Relaxed structures from a DFT study of interstitial N at the 90° Shockley partial in Si (Fd-3m)

They can include metastable forms and reference structures, such as a clean host or a free molecule. Learned potentials proposed many of the starting structures, and made any amorphous part.

The defect in the dipole's cell (NSi576, charge -1), relaxed in r2SCAN:
577
Lattice="18.8433 -18.9121 -0.0004 21.0148 18.9121 -0.0003 0 0 15.3992" pbc="T T T"
Si 16.463 -12.981 0.029
Si 23.086 -12.986 0.044
Si 18.677 -12.195 0.03
Si 25.259 -12.15 0.044
Si 11.938 -9.836 0.019
Si 25.232 -9.814 0.003
Si 7.474 -6.652 0.041
Si 9.706 -5.785 0.04
Si 30.764 3.423 0.024
Si 30.739 5.824 0.021
Si 32.965 6.683 0.027
Si 26.256 9.059 -0.001
Si 28.495 9.862 0.02
Si 15.172 12.16 0.01
Si 21.753 12.214 0.024
Si 17.346 12.996 0.018
Si 23.968 13.003 0.036
Si 21.008 -16.148 0.083
Si 16.561 -15.341 0.058
Si 9.696 -3.37 0.063
Si 31.799 -2.855 0.06
Si 5.068 -2.746 0.093
Si 37.997 -0.387 0.105
Si 35.766 0.418 0.116
Si 35.367 2.768 0.057
Si 8.646 2.898 0.129
Si 4.341 3.572 0.093
Si 17.255 15.347 0.051
Si 23.871 15.362 0.071
Si 19.43 16.161 0.061
Si 4.741 -0.39 0.24
Si 2.486 0.407 0.157
Si 31.414 -0.529 0.253
Si 9.088 0.62 0.529
N 29.729 -0.188 0.705
Si 11.357 0.629 1.429
Si 15.748 -0.395 1.702
Si 13.151 -3.472 1.827
Si 19.916 -3.536 1.848
Si 15.452 -2.74 1.829
Si 22.466 -0.384 1.787
Si 18.011 0.396 1.771
Si 24.758 0.388 1.754
Si 18.288 2.745 1.828
Si 24.991 2.741 1.847
Si 11.775 2.911 1.79
Si 20.525 3.55 1.845
Si 13.989 3.597 1.813
Si 15.325 -12.203 1.95
Si 15.3 -9.833 1.921
Si 21.949 -9.842 1.926
Si 28.52 -9.792 1.883
Si 10.816 -9.022 1.947
Si 17.531 -9.05 1.917
Si 24.145 -9.035 1.926
Si 30.729 -6.765 1.889
Si 17.566 -6.687 1.882
Si 24.171 -6.691 1.899
Si 32.922 -5.988 1.933
Si 13.087 -5.852 1.878
Si 19.8 -5.896 1.882
Si 26.376 -5.921 1.893
Si 26.451 -3.583 1.901
Si 22.156 -2.731 1.851
Si 27.288 3.476 1.851
Si 14.052 5.936 1.852
Si 20.632 5.91 1.875
Si 27.344 5.86 1.889
Si 29.599 6.638 1.937
Si 16.258 6.705 1.872
Si 22.866 6.701 1.886
Si 9.686 6.803 1.871
Si 16.28 9.049 1.904
Si 29.61 9.04 1.945
Si 22.898 9.065 1.916
Si 11.9 9.826 1.879
Si 18.477 9.855 1.913
Si 25.129 9.851 1.927
Si 18.44 12.209 1.944
Si 17.695 -16.14 1.992
Si 19.892 -15.348 2
Si 13.101 -13.008 1.956
Si 19.787 -12.992 1.962
Si 21.985 -12.197 1.963
Si 10.829 -6.618 1.953
Si 6.318 -5.884 1.971
Si 32.869 -3.664 1.966
Si 6.245 -3.511 2.008
Si 28.676 -2.936 1.997
Si 35.003 -2.773 1.979
Si 8.466 -2.647 2.023
Si 34.739 -0.412 2.038
Si 39.032 0.413 2.048
Si 31.977 2.662 1.967
Si 5.438 2.77 2.03
Si 34.189 3.534 1.977
Si 7.567 3.662 2.042
Si 7.508 5.994 1.974
Si 25.105 12.222 1.957
Si 20.638 13.005 1.953
Si 20.537 15.36 1.987
Si 22.734 16.155 2.001
Si 1.42 -0.396 2.074
Si 32.513 0.331 2.106
Si 5.804 0.423 2.195
Si 29.326 -0.707 2.344
Si 8.085 -0.31 2.387
Si 12.377 -0.303 3.423
Si 14.671 0.406 3.601
Si 12.027 -2.645 3.743
Si 19.091 -0.399 3.699
Si 25.674 -0.391 3.748
Si 21.35 0.406 3.708
Si 14.999 2.749 3.728
Si 10.774 3.76 3.741
Si 18.637 -9.843 3.848
Si 20.851 -9.05 3.846
Si 27.417 -9.061 3.816
Si 14.168 -9.05 3.842
Si 14.199 -6.668 3.807
Si 20.882 -6.692 3.815
Si 27.418 -6.746 3.818
Si 29.646 -6.11 3.848
Si 16.454 -5.902 3.801
Si 23.094 -5.888 3.817
Si 16.557 -3.538 3.76
Si 23.194 -3.532 3.792
Si 18.819 -2.75 3.766
Si 25.41 -2.743 3.804
Si 27.901 0.364 3.802
Si 28.37 2.685 3.805
Si 21.612 2.758 3.766
Si 17.221 3.539 3.755
Si 23.874 3.543 3.772
Si 17.325 5.896 3.791
Si 23.973 5.908 3.806
Si 10.78 6.065 3.783
Si 12.999 6.744 3.781
Si 19.539 6.7 3.803
Si 26.226 6.678 3.816
Si 13 9.065 3.803
Si 19.57 9.058 3.834
Si 26.254 9.059 3.847
Si 15.197 9.84 3.833
Si 21.785 9.853 3.844
Si 21.004 -16.153 3.934
Si 16.551 -15.351 3.91
Si 16.455 -12.991 3.88
Si 23.08 -12.995 3.895
Si 18.669 -12.203 3.882
Si 25.252 -12.164 3.895
Si 11.929 -9.852 3.869
Si 25.221 -9.833 3.855
Si 7.475 -6.653 3.891
Si 9.706 -5.786 3.89
Si 29.664 -3.825 3.892
Si 9.697 -3.37 3.913
Si 31.792 -2.931 3.896
Si 5.067 -2.746 3.945
Si 31.265 -0.653 3.861
Si 35.356 2.752 3.909
Si 30.716 3.375 3.866
Si 4.337 3.565 3.944
Si 30.712 5.792 3.863
Si 32.945 6.659 3.876
Si 28.494 9.86 3.871
Si 15.164 12.175 3.866
Si 21.753 12.213 3.875
Si 17.34 13.002 3.872
Si 23.968 13.002 3.885
Si 17.244 15.353 3.91
Si 23.871 15.361 3.922
Si 19.42 16.162 3.915
Si 37.957 -0.391 3.971
Si 2.48 0.402 4.016
Si 35.705 0.397 3.996
Si 8.648 2.897 3.979
Si 4.737 -0.391 4.095
Si 9.094 0.619 4.379
Si 11.364 0.629 5.279
Si 15.749 -0.395 5.551
Si 18.011 0.394 5.62
Si 11.778 2.911 5.64
Si 28.52 -9.805 5.736
Si 17.554 -6.697 5.733
Si 24.155 -6.702 5.745
Si 13.086 -5.854 5.727
Si 19.786 -5.905 5.734
Si 26.356 -5.932 5.734
Si 26.43 -3.596 5.721
Si 13.152 -3.473 5.676
Si 19.891 -3.545 5.703
Si 28.622 -2.852 5.732
Si 15.453 -2.741 5.679
Si 22.121 -2.738 5.71
Si 29.001 -0.538 5.653
Si 22.356 -0.384 5.665
Si 24.586 0.414 5.656
Si 18.287 2.744 5.678
Si 24.951 2.756 5.709
Si 20.523 3.549 5.694
Si 27.248 3.509 5.721
Si 13.993 3.596 5.662
Si 14.054 5.935 5.702
Si 20.631 5.908 5.725
Si 16.26 6.703 5.721
Si 22.864 6.7 5.734
Si 9.686 6.793 5.723
Si 11.912 9.78 5.745
Si 17.688 -16.145 5.842
Si 13.076 -13.043 5.804
Si 19.782 -12.998 5.812
Si 15.304 -12.223 5.798
Si 21.979 -12.203 5.813
Si 21.942 -9.85 5.776
Si 15.287 -9.849 5.771
Si 17.519 -9.062 5.767
Si 10.813 -9.027 5.796
Si 24.136 -9.044 5.774
Si 30.748 -6.826 5.762
Si 10.828 -6.621 5.802
Si 32.91 -5.969 5.795
Si 6.318 -5.884 5.821
Si 32.858 -3.632 5.838
Si 34.985 -2.741 5.83
Si 31.907 2.629 5.802
Si 34.144 3.488 5.82
Si 27.325 5.88 5.75
Si 7.507 5.988 5.825
Si 29.592 6.624 5.787
Si 16.28 9.048 5.752
Si 29.609 9.031 5.794
Si 22.897 9.064 5.765
Si 18.477 9.854 5.763
Si 25.128 9.852 5.775
Si 18.438 12.208 5.793
Si 25.105 12.222 5.806
Si 20.637 13.003 5.803
Si 20.533 15.36 5.836
Si 19.886 -15.353 5.85
Si 6.246 -3.512 5.858
Si 8.468 -2.647 5.873
Si 1.404 -0.4 5.93
Si 34.531 -0.4 5.877
Si 32.144 0.243 5.891
Si 39.008 0.406 5.905
Si 5.437 2.767 5.88
Si 7.566 3.658 5.892
Si 22.73 16.153 5.852
Si 5.806 0.421 6.045
Si 8.087 -0.31 6.236
Si 12.384 -0.303 7.275
Si 27.829 0.317 7.455
Si 14.68 0.406 7.457
Si 29.627 -3.767 7.635
Si 16.549 -3.542 7.614
Si 23.184 -3.541 7.639
Si 18.807 -2.753 7.625
Si 25.397 -2.751 7.631
Si 12.03 -2.645 7.593
Si 19.061 -0.399 7.569
Si 25.606 -0.395 7.583
Si 21.301 0.413 7.595
Si 28.341 2.644 7.635
Si 15.001 2.751 7.581
Si 21.597 2.762 7.626
Si 17.224 3.537 7.608
Si 23.855 3.557 7.635
Si 10.775 3.757 7.591
Si 17.326 5.894 7.642
Si 10.781 6.06 7.635
Si 13.003 6.728 7.64
Si 16.447 -12.997 7.727
Si 23.081 -12.995 7.744
Si 18.663 -12.208 7.73
Si 25.253 -12.163 7.743
Si 11.924 -9.86 7.717
Si 18.632 -9.848 7.697
Si 25.221 -9.831 7.702
Si 14.163 -9.055 7.691
Si 20.846 -9.055 7.696
Si 27.417 -9.058 7.662
Si 7.476 -6.653 7.74
Si 14.195 -6.672 7.657
Si 20.875 -6.697 7.665
Si 27.415 -6.741 7.655
Si 29.633 -6.067 7.656
Si 16.449 -5.905 7.653
Si 23.087 -5.895 7.665
Si 9.707 -5.786 7.739
Si 30.694 3.351 7.717
Si 30.704 5.775 7.718
Si 23.964 5.918 7.663
Si 32.936 6.649 7.724
Si 19.541 6.697 7.656
Si 26.215 6.696 7.673
Si 13.008 9.044 7.668
Si 19.57 9.056 7.684
Si 26.25 9.071 7.701
Si 15.199 9.837 7.681
Si 21.786 9.85 7.695
Si 28.494 9.86 7.719
Si 15.165 12.172 7.711
Si 21.752 12.211 7.724
Si 17.337 13.007 7.719
Si 23.967 13 7.735
Si 17.237 15.362 7.749
Si 21.004 -16.153 7.783
Si 16.539 -15.357 7.756
Si 9.7 -3.37 7.762
Si 31.747 -2.874 7.76
Si 5.067 -2.747 7.794
Si 37.9 -0.396 7.813
Si 35.62 0.385 7.812
Si 35.34 2.747 7.751
Si 8.649 2.896 7.829
Si 4.337 3.565 7.793
Si 23.87 15.36 7.771
Si 19.414 16.163 7.763
Si 4.738 -0.392 7.942
Si 2.48 0.402 7.861
Si 31.2 -0.596 7.957
Si 9.096 0.618 8.228
Si 11.364 0.628 9.127
Si 29.018 -0.603 9.179
Si 15.75 -0.396 9.416
Si 13.152 -3.473 9.528
Si 28.644 -2.894 9.54
Si 15.453 -2.741 9.535
Si 22.359 -0.384 9.529
Si 18.013 0.393 9.498
Si 24.589 0.417 9.515
Si 18.286 2.743 9.536
Si 11.777 2.91 9.491
Si 13.993 3.594 9.517
Si 15.312 -12.214 9.647
Si 15.291 -9.843 9.62
Si 21.945 -9.846 9.625
Si 28.52 -9.799 9.583
Si 17.522 -9.058 9.617
Si 10.813 -9.026 9.644
Si 24.14 -9.039 9.622
Si 30.734 -6.789 9.585
Si 17.556 -6.694 9.584
Si 24.162 -6.696 9.592
Si 32.911 -5.972 9.636
Si 13.086 -5.854 9.578
Si 19.788 -5.903 9.586
Si 26.366 -5.925 9.576
Si 26.431 -3.587 9.552
Si 19.894 -3.544 9.556
Si 22.126 -2.738 9.562
Si 24.951 2.758 9.559
Si 20.521 3.548 9.558
Si 27.248 3.507 9.553
Si 14.055 5.932 9.562
Si 20.631 5.908 9.581
Si 27.325 5.88 9.592
Si 29.591 6.629 9.635
Si 16.26 6.704 9.571
Si 22.863 6.7 9.595
Si 9.687 6.798 9.571
Si 16.281 9.048 9.602
Si 29.608 9.034 9.643
Si 22.897 9.064 9.619
Si 11.904 9.808 9.584
Si 18.477 9.856 9.611
Si 25.127 9.856 9.63
Si 18.438 12.211 9.64
Si 17.687 -16.144 9.686
Si 19.885 -15.352 9.697
Si 13.085 -13.025 9.652
Si 19.783 -12.996 9.66
Si 21.981 -12.201 9.662
Si 10.828 -6.621 9.652
Si 6.319 -5.884 9.669
Si 32.849 -3.638 9.669
Si 6.247 -3.512 9.706
Si 34.983 -2.757 9.681
Si 8.469 -2.647 9.722
Si 38.996 0.405 9.732
Si 31.939 2.651 9.661
Si 5.439 2.769 9.728
Si 34.166 3.513 9.668
Si 7.567 3.661 9.741
Si 7.508 5.992 9.674
Si 25.105 12.224 9.657
Si 20.636 13.005 9.651
Si 20.532 15.362 9.683
Si 22.729 16.154 9.7
Si 1.398 -0.399 9.768
Si 34.586 -0.411 9.779
Si 32.282 0.29 9.843
Si 5.811 0.422 9.89
Si 8.089 -0.31 10.084
Si 12.375 -0.304 11.126
Si 28.026 0.335 11.141
Si 14.668 0.404 11.309
Si 12.027 -2.646 11.443
Si 19.096 -0.399 11.44
Si 25.748 -0.387 11.368
Si 14.998 2.747 11.434
Si 10.774 3.76 11.441
Si 18.64 -9.84 11.546
Si 14.17 -9.046 11.541
Si 20.855 -9.047 11.545
Si 27.423 -9.047 11.51
Si 14.2 -6.665 11.508
Si 20.888 -6.688 11.514
Si 27.427 -6.728 11.501
Si 29.644 -6.046 11.502
Si 16.455 -5.9 11.505
Si 23.102 -5.884 11.513
Si 29.654 -3.741 11.484
Si 16.558 -3.537 11.468
Si 23.209 -3.527 11.485
Si 18.822 -2.75 11.482
Si 25.43 -2.734 11.47
Si 21.357 0.405 11.481
Si 28.389 2.673 11.451
Si 21.611 2.758 11.484
Si 17.22 3.539 11.46
Si 23.871 3.544 11.497
Si 17.324 5.896 11.492
Si 23.971 5.91 11.519
Si 10.78 6.065 11.485
Si 12.997 6.749 11.488
Si 19.539 6.7 11.506
Si 26.223 6.688 11.523
Si 12.997 9.072 11.515
Si 19.571 9.059 11.533
Si 15.197 9.84 11.528
Si 21.785 9.854 11.545
Si 21.006 -16.15 11.63
Si 16.553 -15.348 11.605
Si 16.456 -12.988 11.577
Si 23.084 -12.991 11.593
Si 18.671 -12.201 11.579
Si 25.256 -12.157 11.593
Si 11.931 -9.847 11.567
Si 25.227 -9.823 11.551
Si 7.475 -6.653 11.589
Si 9.706 -5.786 11.588
Si 9.697 -3.37 11.612
Si 31.794 -2.897 11.62
Si 5.069 -2.746 11.641
Si 35.356 2.76 11.601
Si 30.725 3.389 11.563
Si 4.339 3.569 11.642
Si 30.717 5.802 11.567
Si 32.95 6.666 11.574
Si 26.253 9.066 11.551
Si 28.494 9.861 11.569
Si 15.164 12.174 11.558
Si 21.753 12.214 11.572
Si 17.339 13.003 11.569
Si 23.968 13.003 11.585
Si 17.24 15.356 11.601
Si 23.872 15.362 11.619
Si 19.418 16.163 11.612
Si 37.944 -0.391 11.666
Si 2.485 0.405 11.697
Si 35.685 0.401 11.679
Si 8.648 2.899 11.679
Si 4.741 -0.39 11.785
Si 31.353 -0.607 11.882
Si 9.092 0.621 12.078
Si 29.144 -0.587 12.921
Si 11.358 0.629 12.978
Si 15.743 -0.396 13.261
Si 18.003 0.397 13.339
Si 11.775 2.911 13.34
Si 28.52 -9.79 13.435
Si 17.569 -6.685 13.434
Si 24.177 -6.683 13.441
Si 13.087 -5.852 13.428
Si 19.804 -5.894 13.436
Si 26.383 -5.909 13.423
Si 26.46 -3.568 13.396
Si 13.151 -3.472 13.378
Si 19.923 -3.534 13.408
Si 28.671 -2.852 13.387
Si 15.451 -2.741 13.383
Si 22.168 -2.73 13.418
Si 22.504 -0.385 13.388
Si 24.82 0.384 13.394
Si 18.286 2.746 13.384
Si 24.997 2.744 13.412
Si 27.285 3.496 13.394
Si 13.989 3.598 13.364
Si 20.522 3.552 13.405
Si 14.052 5.937 13.405
Si 20.63 5.911 13.429
Si 27.344 5.874 13.438
Si 16.258 6.704 13.419
Si 22.864 6.703 13.442
Si 9.686 6.805 13.422
Si 16.281 9.048 13.448
Si 11.898 9.833 13.441
Si 17.697 -16.138 13.537
Si 19.894 -15.345 13.547
Si 13.1 -13.004 13.503
Si 19.79 -12.989 13.51
Si 15.326 -12.2 13.497
Si 21.987 -12.193 13.512
Si 15.3 -9.831 13.47
Si 21.953 -9.838 13.475
Si 10.817 -9.02 13.495
Si 17.532 -9.048 13.467
Si 24.149 -9.029 13.472
Si 30.726 -6.756 13.451
Si 10.829 -6.617 13.502
Si 32.919 -5.983 13.492
Si 6.318 -5.883 13.52
Si 32.864 -3.655 13.539
Si 34.994 -2.763 13.536
Si 31.969 2.691 13.508
Si 34.192 3.539 13.519
Si 7.508 5.996 13.524
Si 29.603 6.639 13.488
Si 29.612 9.041 13.494
Si 22.897 9.067 13.468
Si 18.477 9.854 13.46
Si 25.129 9.853 13.479
Si 18.442 12.207 13.488
Si 25.105 12.223 13.507
Si 20.639 13.004 13.5
Si 20.538 15.36 13.531
Si 22.735 16.155 13.548
Si 6.246 -3.511 13.556
Si 8.467 -2.647 13.572
Si 1.426 -0.395 13.614
Si 34.664 -0.407 13.637
Si 39.041 0.416 13.577
Si 5.438 2.771 13.578
Si 7.567 3.664 13.59
Si 5.805 0.423 13.74
Si 32.403 0.352 13.704
Si 8.085 -0.31 13.934
Si 12.372 -0.303 14.975
Si 28.464 0.357 15.018
Si 14.665 0.407 15.155
Si 16.56 -3.535 15.312
Si 23.253 -3.516 15.342
Si 18.823 -2.748 15.321
Si 25.496 -2.732 15.343
Si 12.025 -2.645 15.293
Si 19.1 -0.398 15.26
Si 26.03 -0.416 15.29
Si 21.364 0.405 15.279
Si 28.446 2.709 15.306
Si 14.996 2.75 15.28
Si 21.619 2.759 15.321
Si 17.218 3.542 15.308
Si 23.883 3.544 15.332
Si 10.772 3.76 15.29
Si 17.323 5.899 15.342
Si 10.779 6.065 15.333
Si 12.996 6.745 15.333
Si 18.646 -9.834 15.397
Si 14.176 -9.039 15.391
Si 20.861 -9.04 15.395
Si 27.428 -9.029 15.363
Si 14.204 -6.66 15.357
Si 20.901 -6.68 15.364
Si 27.433 -6.704 15.359
Si 29.638 -5.973 15.368
Si 16.458 -5.897 15.352
Si 23.12 -5.875 15.366
Si 29.638 -3.646 15.384
Si 23.975 5.909 15.36
Si 19.538 6.702 15.355
Si 26.229 6.678 15.369
Si 12.999 9.066 15.357
Si 19.57 9.06 15.384
Si 15.2 9.83 15.378
Si 21.785 9.854 15.395
